Relaxed structures: I4/mmm Pt2Si(101) on P41212 SiO2(001)

9 cells of Pt2Si(101) on 5 of SiO2(001), with [10-1] along [110]; the film is strained by −1.2% and −1.9% in the plane and +1.9% along its normal. The learned potential PET-MAD placed the film on the substrate, for up to three pairs of terminations. DFT then relaxed up to 6 Å on each side of the interface, with the rest of the substrate held and the rest of the film rigid, and the same atoms of each slab alone.

The interface (110 O, 72 Pt and 91 Si atoms), relaxed in r2SCAN+rVV10:
273
Lattice="4.9536 4.9536 0 -14.861 9.9073 0 0 0 44.8" pbc="T T F"
O -1.911 1.301 6.694
O -6.865 6.255 6.694
O -1.911 6.255 6.694
O -11.818 11.208 6.694
O -6.865 11.208 6.694
Si -8.001 5.896 7.62
Si -3.047 5.896 7.62
Si 1.906 5.896 7.62
Si -12.954 10.85 7.62
Si -8.001 10.85 7.62
O -3.693 4.457 7.919
O 1.261 4.457 7.919
O -13.6 9.41 7.919
O -8.646 9.41 7.919
O -3.693 9.41 7.919
O 1.221 1.936 8.691
O -8.686 6.889 8.691
O -3.732 6.889 8.691
O 1.221 6.889 8.691
O -8.686 11.843 8.691
Si -3.45 3.454 9.166
Si 1.504 3.454 9.166
Si -8.403 8.407 9.166
Si -3.45 8.407 9.166
Si -8.403 13.361 9.166
O -1.915 3.633 9.639
O 3.039 3.633 9.639
O -11.822 8.587 9.639
O -6.868 8.587 9.639
O -1.915 8.587 9.639
O -4.394 3.786 10.427
O 0.56 3.786 10.427
O -9.347 8.74 10.427
O -4.394 8.74 10.427
O -9.347 13.693 10.427
Si -5.922 3.989 10.894
Si -0.968 3.989 10.894
Si 3.986 3.989 10.894
Si -10.875 8.943 10.894
Si -5.922 8.943 10.894
O -6.139 5.525 11.338
O -1.185 5.525 11.338
O 3.769 5.525 11.338
O -11.092 10.478 11.338
O -6.139 10.479 11.338
O -1.303 3.046 12.159
O -11.21 7.999 12.159
O -6.256 7.999 12.159
O -1.303 7.999 12.159
O -11.21 12.953 12.159
Si -1.513 1.512 12.609
Si -6.466 6.466 12.609
Si -1.513 6.466 12.609
Si -11.42 11.42 12.609
Si -6.466 11.42 12.609
O -7.999 6.256 13.059
O -3.046 6.256 13.059
O 1.908 6.256 13.059
O -12.953 11.21 13.059
O -7.999 11.21 13.059
O -0.569 1.174 13.873
O -5.523 6.128 13.873
O -0.569 6.128 13.873
O -10.476 11.082 13.873
O -5.523 11.082 13.873
Si 0.964 0.964 14.323
Si -3.989 5.918 14.323
Si 0.964 5.918 14.323
Si -8.943 10.872 14.323
Si -3.989 10.872 14.323
O -3.779 4.385 14.773
O 1.174 4.385 14.773
O -13.687 9.338 14.773
O -8.733 9.338 14.773
O -3.779 9.338 14.773
O 1.302 1.908 15.586
O -8.605 6.862 15.586
O -3.651 6.862 15.586
O 1.302 6.862 15.586
O -8.605 11.815 15.586
Si -3.441 3.441 16.036
Si 1.512 3.441 16.036
Si -8.395 8.395 16.036
Si -3.441 8.395 16.036
Si -8.395 13.348 16.036
O -1.908 3.651 16.486
O 3.046 3.651 16.486
O -11.815 8.605 16.486
O -6.862 8.605 16.486
O -1.908 8.605 16.486
O -4.385 3.779 17.3
O 0.569 3.779 17.3
O -9.338 8.733 17.3
O -4.385 8.733 17.3
O -9.338 13.687 17.3
Si -5.918 3.989 17.75
Si -0.964 3.989 17.75
Si 3.989 3.989 17.75
Si -10.872 8.943 17.75
Si -5.918 8.943 17.75
O -6.128 5.523 18.2
O -1.174 5.523 18.2
O 3.779 5.523 18.2
O -11.082 10.476 18.2
O -6.128 10.476 18.2
O -1.303 3.046 19.014
O -11.21 7.999 19.014
O -6.256 7.999 19.014
O -1.303 7.999 19.014
O -11.21 12.953 19.014
Si -1.513 1.512 19.464
Si -6.466 6.466 19.464
Si -1.513 6.466 19.464
Si -11.42 11.42 19.464
Si -6.466 11.42 19.464
O 1.894 6.21 19.83
O -8.005 6.208 19.868
O -7.978 11.061 19.941
O -12.968 11.32 19.901
O -3.038 6.362 19.982
O -0.59 1.188 20.741
O -5.529 6.116 20.731
O -0.552 6.067 20.709
O -10.473 11.132 20.739
O -5.516 11.124 20.731
Si 0.997 5.877 21.123
Si -3.983 10.853 21.142
Si 0.961 1.038 21.158
Si -3.995 5.998 21.232
Si -8.954 10.856 21.218
O -13.55 9.406 21.488
O -3.825 9.333 21.639
O 1.32 4.39 21.658
O -3.623 4.486 21.657
O -8.973 9.363 21.831
O 1.393 6.88 22.315
O -8.524 6.85 22.371
O -8.463 11.885 22.37
O 1.202 1.948 22.474
O -3.828 6.947 22.537
Si -3.832 3.416 22.838
Si -8.764 13.419 22.776
Si 1.104 3.485 22.979
Si -8.979 8.253 23.001
Si -3.961 8.49 23.011
O -10.301 13.521 23.249
O -0.403 8.501 23.332
O -0.306 3.93 23.63
O -10.397 8.024 23.744
O -5.359 8.841 23.75
O -12.755 9.001 23.958
O -2.847 3.648 24.08
O -7.909 8.649 24.121
O -2.814 8.885 24.08
O 2.196 3.688 24.161
Si -1.424 8.175 24.526
Si -11.175 13.066 24.521
O -1.029 1.747 24.749
Si -1.387 3.38 24.709
O -1.763 6.562 24.67
O -11.175 11.427 24.741
Si -11.595 8.241 24.801
Si -6.484 8.305 24.789
O -6.209 6.685 24.924
O -7.419 11.802 25.307
Si -0.653 0.899 26.076
Si -5.96 5.814 26.314
Si -1.914 6.41 26.323
Si -11.197 11.243 26.409
Pt -10.177 13.553 26.577
Pt -0.574 8.452 26.704
Pt -6.934 9.551 26.755
Pt -1.57 4.176 26.891
Pt -10.997 8.972 26.949
Si -7.6 12.009 26.978
Pt 2.268 5.291 27.154
Pt -8.161 5.944 27.189
Pt -4.043 6.858 27.225
Pt -13.486 11.201 27.155
Si -3.331 2.593 27.418
Si 0.643 3.571 27.483
Si -8.791 8.229 27.476
Si -4.762 9.148 27.538
Pt -9.257 10.704 28.056
Pt -0.084 6.016 28.276
Pt -5.588 11.476 28.318
Pt -1.006 1.973 28.424
Pt -13.232 8.902 28.431
Pt 2.898 3.014 28.476
Pt -3.788 4.654 28.47
Pt -6.439 7.493 28.452
Pt -2.569 8.646 28.496
Pt -8.776 8.095 29.929
Pt -11.504 10.686 29.912
Pt -3.253 2.472 30.001
Pt 0.594 3.663 29.963
Pt 4.444 4.712 30.008
Pt -5.981 5.296 30.045
Pt -2.179 6.367 29.984
Pt -4.894 9.177 30.005
Pt -7.679 11.822 30.048
Si -1.039 1.961 30.834
Si 2.821 3.032 30.82
Si -3.796 4.713 30.831
Si 0.016 5.845 30.765
Si -6.553 7.492 30.824
Si -2.681 8.572 30.829
Si -13.171 9.122 30.81
Si -9.341 10.252 30.75
Si -5.446 11.36 30.787
Pt 1.157 1.427 31.665
Pt -1.596 4.179 31.665
Pt 2.257 5.28 31.665
Pt -8.2 5.83 31.665
Pt -4.348 6.931 31.665
Pt -0.495 8.032 31.665
Pt -10.952 8.582 31.665
Pt -7.1 9.683 31.665
Pt -9.852 12.435 31.665
Pt -0.975 2.047 33.319
Pt 2.877 3.148 33.319
Pt -3.727 4.8 33.319
Pt 0.125 5.9 33.319
Pt -6.48 7.551 33.319
Pt -2.627 8.652 33.319
Pt -13.084 9.203 33.319
Pt -9.232 10.303 33.319
Pt -5.379 11.404 33.319
Si 1.242 1.513 34.15
Si -1.51 4.265 34.15
Si 2.343 5.366 34.15
Si -8.114 5.916 34.15
Si -4.262 7.017 34.15
Si -0.409 8.118 34.15
Si -10.867 8.668 34.15
Si -7.014 9.769 34.15
Si -9.766 12.521 34.15
Pt -3.141 2.635 34.993
Pt 0.712 3.735 34.993
Pt 4.565 4.836 34.993
Pt -5.893 5.386 34.993
Pt -2.04 6.487 34.993
Pt -8.645 8.139 34.993
Pt -4.792 9.239 34.993
Pt -11.397 10.891 34.993
Pt -7.544 11.991 34.993
Pt 1.254 1.528 36.587
Pt -1.498 4.28 36.587
Pt 2.355 5.381 36.587
Pt -8.102 5.931 36.587
Pt -4.25 7.032 36.587
Pt -0.397 8.133 36.587
Pt -10.855 8.683 36.587
Pt -7.002 9.784 36.587
Pt -9.754 12.536 36.587
Si -3.164 2.615 37.554
Si 0.689 3.716 37.554
Si 4.542 4.816 37.554
Si -5.916 5.367 37.554
Si -2.063 6.468 37.554
Si -8.668 8.119 37.554
Si -4.815 9.22 37.554
Si -11.42 10.871 37.554
Si -7.567 11.972 37.554
Pt -0.951 2.076 38.108
Pt 2.901 3.177 38.108
Pt -3.703 4.828 38.108
Pt 0.149 5.929 38.108
Pt -6.456 7.58 38.108
Pt -2.603 8.681 38.108
Pt -13.06 9.231 38.108
Pt -9.208 10.332 38.108
Pt -5.355 11.433 38.108

The strained slab of I4/mmm Pt2Si(101) alone (72 Pt and 36 Si atoms), relaxed in r2SCAN+rVV10:
108
Lattice="4.9536 4.9536 0 -14.861 9.9073 0 0 0 25.6" pbc="T T F"
Pt 1.13 1.425 7.173
Pt -1.622 4.177 7.173
Pt 2.231 5.278 7.173
Pt -8.227 5.828 7.173
Pt -4.375 6.929 7.173
Pt -0.522 8.03 7.173
Pt -10.979 8.58 7.173
Pt -7.127 9.681 7.173
Pt -9.878 12.433 7.173
Si -3.259 2.54 7.747
Si 0.593 3.641 7.747
Si 4.446 4.742 7.747
Si -6.011 5.292 7.747
Si -2.159 6.393 7.747
Si -8.763 8.044 7.747
Si -4.911 9.145 7.747
Si -11.515 10.796 7.747
Si -7.663 11.897 7.747
Pt -1.064 1.983 8.679
Pt 2.789 3.084 8.679
Pt -3.816 4.735 8.679
Pt 0.037 5.836 8.679
Pt -6.568 7.487 8.679
Pt -2.715 8.588 8.679
Pt -13.173 9.138 8.679
Pt -9.32 10.239 8.679
Pt -5.468 11.34 8.679
Pt -3.269 2.527 10.288
Pt 0.584 3.628 10.288
Pt 4.437 4.729 10.288
Pt -6.021 5.279 10.288
Pt -2.168 6.38 10.288
Pt -8.773 8.031 10.288
Pt -4.92 9.132 10.288
Pt -11.525 10.783 10.288
Pt -7.672 11.884 10.288
Si -1.054 1.989 11.13
Si 2.799 3.09 11.13
Si -3.806 4.741 11.13
Si 0.047 5.842 11.13
Si -6.558 7.493 11.13
Si -2.705 8.594 11.13
Si -13.163 9.144 11.13
Si -9.31 10.245 11.13
Si -5.458 11.346 11.13
Pt 1.161 1.451 11.974
Pt -1.591 4.203 11.974
Pt 2.261 5.304 11.974
Pt -8.196 5.855 11.974
Pt -4.343 6.955 11.974
Pt -0.491 8.056 11.974
Pt -10.948 8.607 11.974
Pt -7.095 9.707 11.974
Pt -9.847 12.46 11.974
Pt -0.971 2.072 13.628
Pt 2.882 3.173 13.628
Pt -3.723 4.824 13.628
Pt 0.13 5.925 13.628
Pt -6.475 7.576 13.628
Pt -2.622 8.677 13.628
Pt -13.08 9.227 13.628
Pt -9.227 10.328 13.628
Pt -5.374 11.429 13.628
Si 1.247 1.538 14.459
Si -1.505 4.29 14.459
Si 2.347 5.39 14.459
Si -8.11 5.941 14.459
Si -4.258 7.042 14.459
Si -0.405 8.142 14.459
Si -10.862 8.693 14.459
Si -7.01 9.794 14.459
Si -9.762 12.546 14.459
Pt -3.137 2.659 15.302
Pt 0.716 3.76 15.302
Pt 4.569 4.86 15.302
Pt -5.889 5.411 15.302
Pt -2.036 6.512 15.302
Pt -8.641 8.163 15.302
Pt -4.788 9.264 15.302
Pt -11.393 10.915 15.302
Pt -7.54 12.016 15.302
Pt 1.259 1.552 16.896
Pt -1.493 4.304 16.896
Pt 2.36 5.405 16.896
Pt -8.098 5.955 16.896
Pt -4.245 7.056 16.896
Pt -0.393 8.157 16.896
Pt -10.85 8.707 16.896
Pt -6.997 9.808 16.896
Pt -9.75 12.56 16.896
Si -3.16 2.639 17.863
Si 0.693 3.74 17.863
Si 4.546 4.841 17.863
Si -5.912 5.391 17.863
Si -2.059 6.492 17.863
Si -8.664 8.143 17.863
Si -4.811 9.244 17.863
Si -11.416 10.895 17.863
Si -7.563 11.996 17.863
Pt -0.947 2.1 18.417
Pt 2.906 3.201 18.417
Pt -3.699 4.852 18.417
Pt 0.154 5.953 18.417
Pt -6.451 7.604 18.417
Pt -2.598 8.705 18.417
Pt -13.056 9.256 18.417
Pt -9.203 10.356 18.417
Pt -5.351 11.457 18.417

The interface (110 O, 72 Pt and 91 Si atoms), relaxed in r2SCAN+rVV10:
273
Lattice="4.9536 4.9536 0 -14.861 9.9073 0 0 0 44.8" pbc="T T F"
O -0.788 1.311 6.933
O -5.742 6.264 6.933
O -0.788 6.264 6.933
O -10.696 11.218 6.933
O -5.742 11.218 6.933
Si 0.475 0.943 7.678
Si -4.478 5.897 7.678
Si 0.475 5.897 7.678
Si -9.432 10.851 7.678
Si -4.478 10.851 7.678
O -3.851 4.433 7.845
O 1.103 4.433 7.845
O -13.758 9.386 7.845
O -8.805 9.386 7.845
O -3.851 9.386 7.845
O 1.343 1.916 8.613
O -8.564 6.87 8.613
O -3.611 6.87 8.613
O 1.343 6.87 8.613
O -8.564 11.824 8.613
Si -3.424 3.457 9.064
Si 1.529 3.457 9.064
Si -8.378 8.41 9.064
Si -3.424 8.41 9.064
Si -8.378 13.364 9.064
O -1.89 3.668 9.501
O 3.064 3.668 9.501
O -11.797 8.622 9.501
O -6.844 8.622 9.501
O -1.89 8.622 9.501
O -4.367 3.775 10.343
O 0.586 3.775 10.343
O -9.321 8.728 10.343
O -4.367 8.728 10.343
O -9.321 13.682 10.343
Si -5.907 3.99 10.776
Si -0.954 3.99 10.776
Si -10.861 8.944 10.776
Si -5.907 8.944 10.776
Si -10.861 13.897 10.776
O -6.117 5.529 11.214
O -1.163 5.529 11.214
O 3.791 5.529 11.214
O -11.07 10.483 11.214
O -6.117 10.483 11.214
O -1.303 3.046 12.034
O -11.21 7.999 12.034
O -6.256 7.999 12.034
O -1.303 7.999 12.034
O -11.21 12.953 12.034
Si -1.513 1.512 12.484
Si -6.466 6.466 12.484
Si -1.513 6.466 12.484
Si -11.42 11.42 12.484
Si -6.466 11.42 12.484
O -7.999 6.256 12.934
O -3.046 6.256 12.934
O 1.908 6.256 12.934
O -12.953 11.21 12.934
O -7.999 11.21 12.934
O -0.569 1.174 13.748
O -5.523 6.128 13.748
O -0.569 6.128 13.748
O -10.476 11.082 13.748
O -5.523 11.082 13.748
Si 0.964 0.964 14.197
Si -3.989 5.918 14.197
Si 0.964 5.918 14.197
Si -8.943 10.872 14.197
Si -3.989 10.872 14.197
O -3.779 4.385 14.647
O 1.174 4.385 14.647
O -13.687 9.338 14.647
O -8.733 9.338 14.647
O -3.779 9.338 14.647
O 1.302 1.908 15.461
O -8.605 6.862 15.461
O -3.651 6.862 15.461
O 1.302 6.862 15.461
O -8.605 11.815 15.461
Si -3.441 3.441 15.911
Si 1.512 3.441 15.911
Si -8.395 8.395 15.911
Si -3.441 8.395 15.911
Si -8.395 13.348 15.911
O -1.908 3.651 16.361
O 3.046 3.651 16.361
O -11.815 8.605 16.361
O -6.862 8.605 16.361
O -1.908 8.605 16.361
O -4.385 3.779 17.175
O 0.569 3.779 17.175
O -9.338 8.733 17.175
O -4.385 8.733 17.175
O -9.338 13.687 17.175
Si -5.918 3.989 17.625
Si -0.964 3.989 17.625
Si 3.989 3.989 17.625
Si -10.872 8.943 17.625
Si -5.918 8.943 17.625
O -6.128 5.523 18.075
O -1.174 5.523 18.075
O 3.779 5.523 18.075
O -11.082 10.476 18.075
O -6.128 10.476 18.075
O -1.303 3.046 18.889
O -11.21 7.999 18.889
O -6.256 7.999 18.889
O -1.303 7.999 18.889
O -11.21 12.953 18.889
Si -1.513 1.512 19.339
Si -6.466 6.466 19.339
Si -1.513 6.466 19.339
Si -11.42 11.42 19.339
Si -6.466 11.42 19.339
O -3.061 6.226 19.728
O -12.975 11.261 19.722
O 1.914 6.187 19.812
O -8.01 6.351 19.779
O -7.992 11.212 19.838
O -0.577 1.145 20.594
O -0.586 6.106 20.604
O -5.525 6.162 20.617
O -5.519 11.009 20.582
O -10.476 11.094 20.619
Si -3.981 5.916 21.015
Si -13.89 10.832 20.97
Si -3.978 10.882 21.032
Si 0.941 5.856 21.064
Si -8.94 10.915 21.117
O -13.591 9.286 21.308
O -3.572 9.353 21.376
O -3.854 4.367 21.451
O 1.065 4.329 21.582
O -8.729 9.399 21.637
O -3.492 6.862 22.233
O 1.286 1.793 22.283
O 1.279 6.827 22.302
O -8.745 6.864 22.332
O -8.578 11.897 22.362
Si -3.277 8.406 22.648
Si -3.472 3.415 22.693
Si -8.383 13.465 22.704
Si 1.418 3.308 22.789
Si -8.494 8.368 22.861
O -1.908 3.632 23.043
O 2.949 3.517 23.225
O -6.947 8.393 23.339
O -1.81 8.644 23.264
O -11.869 8.849 23.283
O -4.333 8.804 23.788
O -9.44 14.004 23.803
O -4.309 3.773 24.023
O 0.451 3.498 24.084
O -9.441 8.75 24.121
Si -1.048 4.08 24.325
Si 3.916 4.08 24.376
O -0.91 5.722 24.41
Si -5.819 8.854 24.378
Si -5.812 4.248 24.465
Si -10.92 9.369 24.51
O 3.407 5.627 24.644
O -5.879 5.848 24.582
O -6.097 10.461 24.625
O -10.864 10.966 24.706
Si -1.876 1.472 26.05
Si -0.898 5.95 26.06
Pt -5.433 7.201 26.076
Si -6.203 11.203 26.093
Pt -10.811 12.498 26.217
Pt -2.186 3.811 26.415
Pt -1.257 8.178 26.586
Pt -11.722 8.463 26.576
Pt -7.891 9.705 26.85
Pt 0.316 1.371 26.935
Pt 1.2 5.365 26.979
Pt -4.06 10.719 26.971
Si -3.582 8.398 27.128
Si -9.052 13.96 27.133
Si 1.96 3.06 27.241
Si -4.46 4.748 27.247
Si -7.393 7.449 27.327
Si -10.127 10.191 27.289
Pt -2.778 6.253 27.905
Pt 3.609 4.607 28.125
Pt -6.623 5.342 28.181
Pt 0.987 7.591 28.176
Pt -9.599 7.998 28.235
Pt -5.689 9.012 28.18
Pt -12.229 10.73 28.154
Pt -8.507 11.898 28.153
Pt -0.262 3.582 28.264
Pt -0.684 5.851 29.721
Pt -3.396 8.51 29.671
Pt -8.978 14.078 29.75
Pt -1.819 1.906 29.765
Pt 2.025 3.036 29.778
Pt -4.476 4.778 29.771
Pt -7.323 7.456 29.823
Pt -10.061 10.212 29.808
Pt -6.235 11.278 29.75
Si -2.855 6.359 30.537
Si -0.194 3.614 30.597
Si 3.678 4.691 30.565
Si -6.742 5.23 30.587
Si 0.948 7.457 30.567
Si -9.545 7.98 30.607
Si -5.63 9.096 30.573
Si -12.276 10.749 30.596
Si -8.405 11.862 30.573
Pt 0.387 1.385 31.437
Pt -2.365 4.137 31.437
Pt 1.488 5.238 31.437
Pt -5.117 6.889 31.437
Pt -1.264 7.99 31.437
Pt -11.722 8.54 31.437
Pt -7.869 9.641 31.437
Pt -4.016 10.742 31.437
Pt -10.621 12.393 31.437
Pt -0.233 3.517 33.091
Pt 3.619 4.618 33.091
Pt -6.838 5.168 33.091
Pt -2.985 6.269 33.091
Pt 0.867 7.37 33.091
Pt -9.59 7.92 33.091
Pt -5.738 9.021 33.091
Pt -12.342 10.672 33.091
Pt -8.489 11.773 33.091
Si 0.301 1.299 33.922
Si -2.451 4.051 33.922
Si 1.402 5.152 33.922
Si -5.203 6.803 33.922
Si -1.35 7.904 33.922
Si -11.808 8.454 33.922
Si -7.955 9.555 33.922
Si -4.102 10.656 33.922
Si -10.707 12.307 33.922
Pt -1.921 1.829 34.765
Pt 1.932 2.93 34.765
Pt -4.673 4.581 34.765
Pt -0.82 5.682 34.765
Pt -7.425 7.333 34.765
Pt -3.573 8.434 34.765
Pt -10.177 10.086 34.765
Pt -6.325 11.186 34.765
Pt -9.077 13.938 34.765
Pt 0.286 1.287 36.359
Pt -2.466 4.039 36.359
Pt 1.387 5.14 36.359
Pt -5.218 6.791 36.359
Pt -1.365 7.892 36.359
Pt -11.823 8.442 36.359
Pt -7.97 9.543 36.359
Pt -4.117 10.644 36.359
Pt -10.722 12.295 36.359
Si -1.902 1.852 37.326
Si 1.951 2.953 37.326
Si -4.654 4.604 37.326
Si -0.801 5.705 37.326
Si -7.406 7.356 37.326
Si -3.553 8.457 37.326
Si -10.158 10.108 37.326
Si -6.305 11.209 37.326
Si -9.057 13.961 37.326
Pt -0.262 3.493 37.88
Pt 3.591 4.594 37.88
Pt -6.867 5.144 37.88
Pt -3.014 6.245 37.88
Pt 0.839 7.346 37.88
Pt -9.619 7.896 37.88
Pt -5.766 8.997 37.88
Pt -12.371 10.648 37.88
Pt -8.518 11.749 37.88
